Relaxed structures from a DFT study of these cases:
- a Ga dangling bond (backed by three As) with added F near the interface of Al2O3 on In0.5Ga0.5As(110)
- a Ga dangling bond (backed by three As) near the interface of Al2O3 on In0.5Ga0.5As(110)

They can include metastable forms and reference structures, such as a clean host or a free molecule. Learned potentials proposed many of the starting structures, and made any amorphous part.

A periodic cell (Al60As54FGa30H4In24O90, charge +1), relaxed in r2SCAN:
263
Lattice="11.849 0 0 0 12.4576 0 0.4713 -0.3127 30.4117" pbc="T T T"
As 1.7 4.13 0.007
As 1.599 8.232 0.149
As 7.322 8.277 0.139
As 1.62 12.452 0.278
As 7.792 4.154 0.413
Ga 3.092 6.216 0.445
Ga 9.038 1.901 0.607
Ga 8.858 6.473 0.623
Ga 8.905 10.035 0.7
Ga 2.781 2.103 0.798
Ga 2.71 10.303 0.751
As 7.697 12.285 0.772
H 8.505 12.304 2.054
In 0.189 4.14 2.154
In 0.251 8.23 2.397
In 6.022 8.229 2.416
In 6.098 4.175 2.466
As 10.413 6.209 2.509
In 0.149 12.368 2.453
As 10.464 2.041 2.582
As 4.437 2.131 2.606
As 4.413 6.171 2.559
As 4.367 10.263 2.556
As 10.427 10.252 2.611
In 5.804 12.398 2.641
As 1.678 4.129 4.371
As 7.594 8.276 4.538
Ga 8.933 1.982 4.575
As 7.647 4.112 4.59
Ga 3.091 6.18 4.626
Ga 8.976 6.232 4.57
As 1.728 8.239 4.579
Ga 9 10.322 4.635
As 1.717 12.398 4.585
As 7.556 12.377 4.621
Ga 3.028 2.049 4.667
Ga 3.072 10.317 4.657
In 11.551 4.108 6.043
In 0.158 -0.035 6.676
As 10.285 1.949 6.657
As 4.425 2.047 6.745
In 6.066 4.096 6.694
As 4.443 6.152 6.703
As 10.298 6.258 6.674
In 6.051 8.236 6.667
In 0.146 8.261 6.652
As 4.464 10.326 6.694
As 10.392 10.344 6.69
In 6.039 -0.034 6.758
F 1.3 3.928 7.514
As 7.666 8.256 8.747
Ga 3.1 10.331 8.749
As 7.662 -0.052 8.816
As 1.734 -0.043 8.786
Ga 9.004 2.034 8.801
As 7.644 4.095 8.794
Ga 8.999 6.167 8.805
Ga 3.21 6.284 8.833
As 1.719 8.259 8.761
Ga 9.038 10.335 8.758
Ga 3.243 1.919 8.929
As 2.049 4.095 9.199
As 4.498 10.322 10.78
As 10.379 10.331 10.829
In 6.121 -0.088 10.944
In 12 -0.058 10.881
As 10.363 1.999 10.881
In 6.108 4.089 10.925
As 4.547 6.192 10.878
As 10.38 6.191 10.877
In 6.122 8.273 10.868
In 12 8.265 10.87
As 4.55 1.983 10.997
In 11.912 4.084 10.988
As 1.781 -0.091 12.936
Ga 3.143 6.184 12.901
As 1.781 8.257 12.913
Ga 3.185 10.32 12.856
Ga 8.972 10.348 12.87
As 7.645 -0.032 13.046
Ga 9.01 2.025 12.995
As 1.804 4.089 12.966
As 7.65 4.111 13.036
Ga 9.027 6.178 12.98
As 7.66 8.241 12.971
Ga 3.144 1.986 13.058
In 11.881 -0.115 14.887
As 10.305 10.285 14.875
As 4.601 10.391 14.859
As 10.481 2.042 14.993
As 4.411 6.162 14.999
As 10.464 6.173 15.009
In 6.029 8.218 15.05
In 11.98 8.324 14.963
In 12.065 4.096 15.065
As 4.48 2.001 15.18
In 6.037 4.085 15.151
In 6.251 -0.011 15.322
Ga 2.639 6.462 16.703
Ga 3.066 10.337 16.739
As 1.641 -0.08 16.925
Ga 8.929 10.263 16.927
Ga 2.818 2.044 17.039
As 7.948 3.829 17.001
Ga 9.037 6.022 17.024
As 7.589 8.062 17.172
As 1.43 8.509 17.157
Ga 9.631 1.75 17.34
As 1.523 4.27 17.333
As 7.824 -0.024 17.444
H 4.053 10.485 17.966
H 7.167 3.998 18.289
O 3.603 6.63 18.34
O 10.333 9.985 18.285
O 10.844 2.828 18.462
O 3.406 1.446 18.908
O 9.983 5.546 18.863
O 10.477 0.494 19.017
O 4.988 4.055 19.149
Al 11.356 4.447 19.118
Al 10.975 11.344 19.206
Al 2.105 0.135 19.297
Al 3.8 5.274 19.417
Al 3.861 7.836 19.596
Al 7.037 8.432 19.621
O 5.161 9.015 19.576
Al 9.737 9.095 19.72
O 8.045 9.863 19.679
O 0.785 11.18 19.728
O 8.759 7.652 19.877
Al 11.176 1.824 19.973
Al 4.026 2.675 20.006
O 6.262 11.555 20.067
O 2.776 4.076 20.242
O 3.191 11.264 20.242
O 1.109 1.357 20.28
Al 8.998 6.019 20.26
Al 4.849 10.602 20.325
O 5.933 2.286 20.428
Al 6.247 4.001 20.411
O 0.7 5.685 20.41
O 2.289 8.353 20.355
O 7.348 5.376 20.543
O 4.517 6.489 20.544
Al 1.872 10.098 20.535
O 11.281 8.535 20.66
Al 6.306 0.66 20.77
O 10.938 3.598 20.753
O 10.064 10.743 20.758
Al 8.088 11.186 20.765
Al 0.778 7.382 20.899
O 8.04 0.513 21.106
O 6.692 7.936 21.394
Al 1.657 4.602 21.506
Al 5.937 6.309 21.621
O 10.664 1.176 21.688
O 3.543 2.138 21.688
Al 1.854 1.776 21.812
O 5.447 4.487 21.931
O 9.822 5.921 21.879
Al 11.166 9.946 21.973
O 5.227 0.395 22.083
O 4.963 10.169 22.099
Al 9.004 1.394 22.232
O 1.173 9.96 22.152
Al 10.202 4.188 22.257
O 7.746 10.473 22.394
O 1.132 3.191 22.538
Al 6.442 9.244 22.549
O 8.733 3.128 22.61
O 2.618 5.433 22.724
O 0.559 7.067 22.709
O 1.41 0.485 22.97
Al 4.812 1.959 23.008
Al 10.618 7.143 23.007
Al 11.462 0.41 23.065
O 5.192 6.585 23.188
O 10.405 8.871 23.174
Al 4.742 11.586 23.239
O 11.02 11.232 23.3
Al 4.319 5.018 23.352
O 8.923 0.424 23.714
O 11.12 4.372 23.74
Al 1.947 9.653 23.715
O 2.877 8.173 23.829
O 6.438 1.949 23.895
Al 1.952 6.61 23.921
Al 7.939 11.372 23.952
Al 7.579 3.288 24.111
O 4.262 3.405 24.059
O 3.193 10.88 24.138
O 4.083 0.719 24.173
O 6.116 8.735 24.184
O 6.238 11.666 24.195
Al 0.459 2.984 24.325
O 11.17 1.547 24.376
Al 4.513 7.646 24.409
Al 2.338 0.553 24.497
O 10.116 6.708 24.629
Al 10.696 10.026 24.598
O 6.908 4.744 24.652
O 3.585 6.021 24.92
O 0.677 9.668 24.911
O 2.052 2.224 24.973
O 8.841 10.252 24.957
Al 9.491 1.266 25.229
Al 5.98 0.648 25.278
O 8.806 2.907 25.349
Al 11.222 5.326 25.276
O 0.892 6.393 25.395
Al 3.679 2.785 25.595
O 12.083 3.834 25.885
Al 6.538 8.51 25.9
O 2.042 -0.215 26.048
O 7.7 0.451 25.962
Al 3.313 11.011 25.974
O 7.505 7.01 26.068
O 4.805 8.177 26.134
Al 9.255 7.027 26.154
Al 6.833 5.309 26.282
O 4.915 11.463 26.321
O 5.008 1.8 26.35
O 10.754 10.32 26.372
Al 3.767 5.606 26.65
O 2.979 3.985 26.752
O 10.168 5.636 26.763
O 2.504 9.7 26.828
Al 0.638 9.944 26.765
Al 8.962 10.095 26.784
O 10.065 1.403 26.883
O 7.116 9.815 26.934
O 5.36 5.429 27.087
Al 1.168 6.821 27.14
Al 8.965 3.045 27.152
Al 1.314 3.67 27.295
O 9.432 8.367 27.283
O 2.885 6.957 27.444
O 7.714 4.306 27.478
Al 3.722 8.56 27.526
O 12.131 8.277 27.581
Al 7.902 0.335 27.726
Al 5.739 10.728 27.706
Al 1.745 0.312 27.82
O 0.927 1.96 27.82
O 0.716 5.286 27.958
O 0.483 11.45 27.962
O 9.056 11.46 27.981
Al 4.95 1.207 28.091
Al 11.071 1.847 28.235
O 6.267 -0.127 28.311
O 3.379 0.558 28.255
O 8.013 1.988 28.269
O 10.386 3.497 28.32
Al 10.831 5.204 28.348
O 4.711 9.582 28.504
Al 10.648 8.251 28.614
Al 6.922 3.323 28.842
Al 10.706 11.475 28.775
O 5.404 2.567 29.048
O 10.482 6.603 29.35
O 10.676 0.703 29.501
O 10.566 9.808 29.489
H 4.666 5.942 29.742

A periodic cell (Al60As54FGa30H4In24O90, charge +1), relaxed in r2SCAN:
263
Lattice="11.849 0 0 0 12.4576 0 0.4713 -0.3127 30.4117" pbc="T T T"
As 1.675 4.139 0.123
As 1.654 8.238 0.15
As 7.342 8.247 0.152
As 1.664 12.445 0.268
As 7.81 4.146 0.427
Ga 3.115 6.199 0.457
Ga 9.066 1.91 0.625
Ga 8.899 6.458 0.641
Ga 8.914 10.015 0.694
Ga 2.795 2.108 0.813
Ga 2.771 10.303 0.75
As 7.736 12.282 0.793
H 8.561 12.292 2.063
In 0.262 4.136 2.339
In 0.318 8.24 2.4
In 0.129 12.334 2.393
In 6.106 4.175 2.483
As 10.488 6.222 2.511
In 6.08 8.22 2.451
As 10.508 2.042 2.595
As 4.458 2.109 2.617
As 4.45 6.179 2.561
As 10.438 10.222 2.595
As 4.419 10.257 2.575
In 5.852 12.397 2.668
As 7.767 4.143 4.531
As 7.645 -0.035 4.622
Ga 2.921 1.931 4.566
Ga 9.067 2.022 4.635
As 1.724 4.102 4.58
Ga 3.175 6.144 4.642
Ga 9.122 6.235 4.583
As 1.759 8.192 4.605
As 7.659 8.263 4.568
Ga 3.075 10.282 4.644
Ga 9.029 10.32 4.631
As 1.631 12.298 4.551
As 4.12 1.613 6.745
As 10.4 2.019 6.714
F 4.761 3.346 6.666
In 0.14 4.102 6.669
In 6.49 4.68 6.709
As 10.395 6.178 6.714
As 4.493 6.339 6.725
In 0.143 8.249 6.668
In 6.093 8.405 6.682
As 10.371 10.314 6.701
As 4.439 10.434 6.708
In 0.115 12.381 6.69
In 6.19 -0.05 6.774
Ga 9.077 2.02 8.812
As 1.733 4.085 8.761
Ga 3.119 6.165 8.787
Ga 9.089 6.21 8.844
As 1.726 8.227 8.758
As 7.675 8.261 8.777
Ga 3.085 10.299 8.786
Ga 9.042 10.329 8.791
As 1.63 12.314 8.83
As 7.692 -0.036 8.881
Ga 2.943 1.927 8.937
As 7.736 4.115 8.889
As 4.47 6.17 10.832
As 4.489 10.312 10.797
In 11.929 -0.072 10.941
In 6.039 -0.044 10.938
As 4.43 2.008 10.912
As 10.382 2.04 10.912
In 6.034 4.088 10.912
In 12.015 4.092 10.891
As 10.426 6.182 10.916
In 6.075 8.233 10.861
In 12.012 8.269 10.878
As 10.352 10.306 10.867
As 1.768 -0.094 12.946
Ga 3.119 6.166 12.894
As 1.776 8.255 12.926
Ga 3.171 10.318 12.874
Ga 8.906 10.335 12.873
As 7.597 -0.019 13.026
Ga 3.117 2.001 13.042
Ga 8.984 2.029 12.99
As 1.773 4.087 12.965
As 7.606 4.1 13.015
Ga 9.004 6.161 12.973
As 7.617 8.213 12.967
In 11.856 -0.12 14.887
As 10.267 10.285 14.866
As 4.585 10.386 14.878
As 10.454 2.038 14.992
As 4.387 6.155 14.996
As 10.434 6.162 15.004
In 11.942 8.318 14.951
In 6.016 4.081 15.149
In 12.042 4.09 15.055
In 6.004 8.206 15.059
As 4.46 1.997 15.166
In 6.233 -0.009 15.323
Ga 2.614 6.456 16.699
Ga 3.026 10.316 16.74
As 1.619 -0.087 16.927
Ga 8.914 10.261 16.931
Ga 2.802 2.037 17.029
As 7.931 3.825 16.997
Ga 9.018 6.019 17.023
As 1.386 8.49 17.15
As 7.574 8.06 17.175
Ga 9.61 1.748 17.335
As 1.503 4.263 17.327
As 7.808 -0.025 17.445
H 3.995 10.437 17.983
H 7.151 3.988 18.286
O 3.586 6.634 18.336
O 10.326 9.984 18.285
O 10.825 2.819 18.459
O 3.4 1.444 18.901
O 9.974 5.541 18.859
O 10.469 0.487 19.021
O 4.98 4.057 19.143
Al 11.344 4.438 19.104
Al 10.975 11.34 19.204
Al 2.102 0.134 19.294
Al 3.792 5.277 19.41
Al 3.858 7.839 19.59
Al 7.034 8.433 19.621
O 5.159 9.017 19.581
Al 9.734 9.094 19.722
O 8.042 9.864 19.683
O 0.783 11.177 19.73
O 8.756 7.652 19.876
Al 11.17 1.819 19.968
Al 4.022 2.674 19.997
O 6.26 11.554 20.072
O 2.772 4.075 20.238
O 1.105 1.355 20.277
Al 8.995 6.019 20.256
Al 4.848 10.603 20.334
O 3.192 11.271 20.251
O 5.931 2.286 20.419
Al 6.242 4.003 20.402
O 0.701 5.69 20.412
O 2.289 8.358 20.353
O 7.344 5.377 20.54
O 4.516 6.49 20.535
Al 1.874 10.101 20.539
O 10.939 3.598 20.746
O 11.278 8.534 20.664
Al 6.306 0.662 20.767
O 10.063 10.741 20.761
Al 8.089 11.186 20.767
Al 0.778 7.385 20.898
O 8.04 0.514 21.108
O 6.692 7.936 21.395
Al 1.655 4.604 21.501
Al 5.935 6.31 21.616
O 10.664 1.177 21.687
O 3.545 2.136 21.682
Al 1.855 1.774 21.806
O 5.443 4.487 21.926
O 9.82 5.923 21.875
Al 11.166 9.945 21.975
O 5.234 0.399 22.087
O 4.965 10.172 22.108
Al 9.005 1.394 22.233
Al 10.202 4.19 22.249
O 1.175 9.96 22.155
O 7.748 10.471 22.397
O 1.135 3.19 22.533
O 8.737 3.13 22.609
Al 6.445 9.242 22.551
O 2.617 5.432 22.722
O 0.56 7.071 22.711
O 1.412 0.487 22.969
Al 4.815 1.963 23.003
Al 10.618 7.144 23.004
Al 11.464 0.41 23.062
O 5.191 6.585 23.183
O 10.407 8.872 23.179
Al 4.748 11.591 23.244
Al 4.317 5.019 23.346
O 11.022 11.232 23.303
O 8.926 0.425 23.716
O 11.124 4.376 23.728
Al 1.952 9.655 23.717
O 2.881 8.174 23.831
O 6.444 1.955 23.895
Al 1.953 6.612 23.918
Al 7.944 11.371 23.952
Al 7.588 3.292 24.112
O 4.266 3.407 24.055
O 3.195 10.886 24.139
O 4.085 0.727 24.174
O 6.122 8.732 24.187
O 6.245 11.672 24.201
Al 0.46 2.984 24.31
O 11.173 1.547 24.373
Al 4.517 7.644 24.411
Al 2.34 0.554 24.497
O 10.116 6.706 24.626
Al 10.702 10.026 24.601
O 6.919 4.747 24.655
O 3.589 6.021 24.919
O 0.683 9.67 24.914
O 2.053 2.227 24.976
O 8.848 10.257 24.962
Al 9.498 1.267 25.231
Al 5.998 0.66 25.275
Al 11.222 5.328 25.267
O 8.814 2.908 25.352
O 0.896 6.389 25.393
Al 3.689 2.78 25.59
O 12.076 3.831 25.869
Al 6.543 8.508 25.904
O 2.046 -0.212 26.05
O 7.711 0.458 25.967
Al 3.316 11.013 25.976
O 7.511 7.009 26.074
O 4.81 8.175 26.137
Al 9.261 7.026 26.156
O 5.023 1.804 26.35
Al 6.841 5.308 26.286
O 4.918 11.458 26.324
O 10.761 10.315 26.378
Al 3.775 5.604 26.648
O 2.988 3.98 26.749
O 10.185 5.641 26.765
O 2.51 9.701 26.832
Al 0.645 9.941 26.768
Al 8.969 10.093 26.789
O 10.078 1.404 26.885
O 7.123 9.813 26.938
O 5.366 5.426 27.087
Al 1.176 6.811 27.139
Al 8.974 3.044 27.154
Al 1.317 3.662 27.258
O 9.439 8.363 27.288
O 2.892 6.954 27.442
O 7.725 4.306 27.484
Al 3.727 8.56 27.53
O 12.142 8.269 27.583
Al 7.91 0.335 27.731
Al 5.744 10.728 27.707
Al 1.754 0.315 27.824
O 0.938 1.97 27.827
O 0.736 5.266 27.954
O 0.49 11.453 27.964
O 9.064 11.46 27.986
Al 4.962 1.212 28.091
O 3.389 0.571 28.247
Al 11.08 1.849 28.241
O 6.275 -0.127 28.313
O 8.026 1.987 28.275
O 10.393 3.497 28.323
Al 10.85 5.198 28.348
O 4.72 9.581 28.509
Al 10.658 8.245 28.614
Al 6.938 3.322 28.85
Al 10.715 11.474 28.777
O 5.419 2.567 29.054
O 10.506 6.596 29.354
O 10.692 0.703 29.508
O 10.576 9.803 29.487
H 4.679 5.89 29.745

A periodic cell (Al60As54FGa30H4In24O90, net moment 1 μB), relaxed in r2SCAN:
263
Lattice="11.849 0 0 0 12.4576 0 0.4713 -0.3127 30.4117" pbc="T T T"
As 1.648 4.14 0.098
As 1.631 8.242 0.15
As 7.346 8.265 0.154
As 1.628 12.447 0.278
As 7.81 4.155 0.423
Ga 3.099 6.198 0.447
Ga 9.061 1.914 0.641
Ga 8.886 6.463 0.651
Ga 8.917 10.031 0.71
Ga 2.771 2.109 0.796
Ga 2.739 10.308 0.773
As 7.72 12.289 0.775
H 8.531 12.303 2.055
In 0.224 4.14 2.32
In 0.274 8.229 2.402
In 6.055 8.22 2.447
As 4.461 2.13 2.549
In 6.132 4.178 2.51
As 4.432 6.172 2.544
As 10.437 6.212 2.536
In 0.151 12.36 2.458
As 10.486 2.044 2.61
As 10.438 10.244 2.61
As 4.404 10.27 2.572
In 5.845 12.408 2.675
As 1.697 4.122 4.537
Ga 3.048 2.027 4.596
Ga 8.997 2.044 4.632
Ga 3.122 6.17 4.62
Ga 9.029 6.181 4.611
As 1.734 8.234 4.586
As 7.641 8.254 4.561
Ga 9.009 10.321 4.636
As 1.706 12.386 4.581
As 7.619 12.408 4.636
As 7.643 4.122 4.65
Ga 3.075 10.312 4.659
As 4.441 1.975 6.607
In 0.103 4.105 6.63
In 6.058 -0.067 6.736
In 0.177 -0.045 6.719
As 10.382 2.009 6.691
As 4.446 6.194 6.68
As 10.379 6.204 6.686
In 6.061 8.239 6.662
In 0.129 8.271 6.659
As 4.459 10.321 6.703
As 10.378 10.359 6.693
In 5.996 4.075 6.789
As 1.719 8.279 8.741
Ga 3.046 10.373 8.742
As 7.648 -0.025 8.818
As 1.807 0.067 8.761
Ga 9.055 2.031 8.793
Ga 3.279 2.293 8.798
F 4.644 3.9 8.796
As 7.72 4.107 8.79
As 1.637 4.154 8.753
Ga 3.087 6.162 8.755
Ga 9.054 6.173 8.788
As 7.66 8.25 8.755
Ga 9.01 10.34 8.759
In 0.181 -0.052 10.807
In 5.99 4.077 10.785
As 4.44 6.208 10.834
In 6.06 8.241 10.84
In 11.99 8.273 10.832
As 4.473 10.33 10.767
As 10.372 10.354 10.819
In 6.053 -0.052 10.914
As 10.387 2.011 10.889
In 11.97 4.091 10.883
As 10.389 6.194 10.89
As 4.436 1.984 11.003
Ga 3.169 10.312 12.846
Ga 8.938 10.342 12.837
As 1.744 -0.106 12.929
As 1.77 4.079 12.943
Ga 3.111 6.171 12.88
As 7.625 8.232 12.941
As 1.753 8.262 12.9
As 7.614 -0.018 13.006
Ga 8.986 2.041 12.957
As 7.593 4.114 12.953
Ga 8.998 6.154 12.953
Ga 3.108 1.966 13.065
In 11.852 -0.133 14.872
In 11.957 8.317 14.944
As 10.264 10.279 14.86
As 4.582 10.386 14.86
As 10.463 2.039 14.969
In 12.049 4.097 15.035
As 4.389 6.157 14.98
As 10.437 6.171 14.995
In 6.012 8.208 15.029
In 6.034 4.078 15.089
As 4.464 2.001 15.18
In 6.237 -0.014 15.289
Ga 2.627 6.451 16.688
Ga 3.04 10.325 16.734
As 1.617 -0.083 16.921
Ga 8.919 10.236 16.922
Ga 2.81 2.036 17.03
As 7.928 3.827 16.98
Ga 9.03 6.014 17.012
As 1.405 8.495 17.144
As 7.571 8.047 17.167
Ga 9.607 1.78 17.303
As 1.504 4.263 17.32
As 7.832 -0.031 17.402
H 4.012 10.46 17.976
H 7.166 3.965 18.284
O 3.59 6.629 18.331
O 10.331 9.973 18.279
O 10.827 2.812 18.454
O 3.404 1.438 18.906
O 9.98 5.535 18.859
O 10.468 0.477 19.03
O 4.982 4.051 19.14
Al 11.35 4.431 19.097
Al 10.979 11.333 19.195
Al 2.104 0.129 19.288
Al 3.791 5.27 19.403
Al 3.862 7.833 19.584
Al 7.038 8.426 19.613
O 5.161 9.013 19.572
Al 9.739 9.088 19.718
O 8.045 9.858 19.675
O 0.787 11.168 19.727
O 8.762 7.647 19.879
Al 11.171 1.81 19.963
Al 4.025 2.669 19.998
O 6.265 11.556 20.054
O 2.776 4.069 20.237
O 3.195 11.265 20.245
O 1.108 1.348 20.276
Al 9 6.012 20.254
Al 4.853 10.602 20.319
O 5.937 2.282 20.414
Al 6.245 3.999 20.396
O 0.708 5.685 20.411
O 2.295 8.351 20.352
O 7.347 5.372 20.536
O 4.518 6.484 20.53
Al 1.88 10.094 20.533
O 10.944 3.592 20.742
O 11.287 8.529 20.657
Al 6.312 0.658 20.763
O 10.065 10.731 20.755
Al 8.099 11.181 20.759
Al 0.785 7.379 20.896
O 8.045 0.508 21.104
O 6.692 7.931 21.387
Al 1.658 4.597 21.499
Al 5.936 6.304 21.611
O 10.668 1.174 21.688
O 3.547 2.132 21.683
Al 1.857 1.769 21.805
O 5.446 4.482 21.921
O 9.825 5.915 21.874
Al 11.174 9.939 21.967
O 5.237 0.394 22.079
O 4.971 10.17 22.094
Al 9.009 1.389 22.23
Al 10.21 4.182 22.248
O 1.182 9.953 22.151
O 7.753 10.467 22.387
O 1.136 3.184 22.531
Al 6.447 9.239 22.542
O 8.741 3.123 22.604
O 2.62 5.426 22.72
O 0.565 7.065 22.708
O 1.415 0.481 22.967
Al 4.819 1.955 23.004
Al 10.624 7.136 23.004
Al 11.467 0.405 23.062
O 5.195 6.578 23.179
O 10.412 8.865 23.168
Al 4.75 11.585 23.236
Al 4.32 5.013 23.344
O 11.026 11.226 23.293
O 8.932 0.418 23.711
O 11.127 4.37 23.732
Al 1.959 9.649 23.714
O 2.886 8.167 23.822
O 6.447 1.946 23.891
Al 1.958 6.606 23.917
Al 7.949 11.365 23.945
Al 7.591 3.283 24.108
O 4.271 3.401 24.055
O 3.205 10.874 24.137
O 4.086 0.715 24.164
O 6.125 8.728 24.178
O 6.25 11.665 24.188
Al 0.465 2.979 24.317
O 11.178 1.541 24.373
Al 4.52 7.639 24.406
Al 2.342 0.551 24.497
O 6.927 4.744 24.643
O 10.123 6.703 24.626
Al 10.706 10.019 24.591
O 3.59 6.015 24.913
O 0.687 9.663 24.906
O 8.85 10.247 24.95
O 2.06 2.224 24.967
Al 9.498 1.259 25.232
Al 5.994 0.641 25.279
O 8.817 2.902 25.346
Al 11.229 5.323 25.273
O 0.9 6.389 25.39
Al 3.689 2.781 25.592
O 12.09 3.829 25.875
Al 6.547 8.507 25.896
O 2.051 -0.216 26.048
O 7.716 0.448 25.96
Al 3.324 11.015 25.976
O 7.518 7.008 26.063
O 4.814 8.173 26.128
Al 9.268 7.026 26.157
O 5.021 1.799 26.34
Al 6.849 5.305 26.275
O 4.932 11.465 26.308
O 10.764 10.315 26.36
Al 3.774 5.601 26.646
O 2.987 3.979 26.75
O 10.186 5.637 26.764
O 2.515 9.699 26.822
Al 0.646 9.942 26.763
Al 8.977 10.093 26.781
O 10.08 1.402 26.881
O 7.129 9.815 26.924
Al 8.981 3.045 27.15
O 5.37 5.426 27.066
Al 1.176 6.817 27.139
Al 1.319 3.664 27.283
O 9.444 8.366 27.283
O 2.894 6.956 27.431
O 7.731 4.308 27.473
Al 3.73 8.559 27.524
O 12.14 8.274 27.574
Al 7.922 0.336 27.728
Al 5.754 10.732 27.697
Al 1.758 0.304 27.839
O 0.941 1.959 27.82
O 0.732 5.276 27.95
O 0.49 11.444 27.955
O 9.073 11.458 27.976
Al 4.967 1.214 28.087
O 3.399 0.557 28.237
Al 11.083 1.844 28.241
O 6.282 -0.124 28.301
O 8.029 1.99 28.265
O 10.402 3.495 28.311
Al 10.847 5.201 28.355
O 4.729 9.584 28.486
Al 10.66 8.248 28.62
Al 10.72 11.473 28.788
Al 6.946 3.327 28.85
O 5.422 2.58 29.029
O 10.506 6.602 29.349
O 10.696 0.699 29.502
O 10.58 9.806 29.487
H 4.637 5.899 29.708
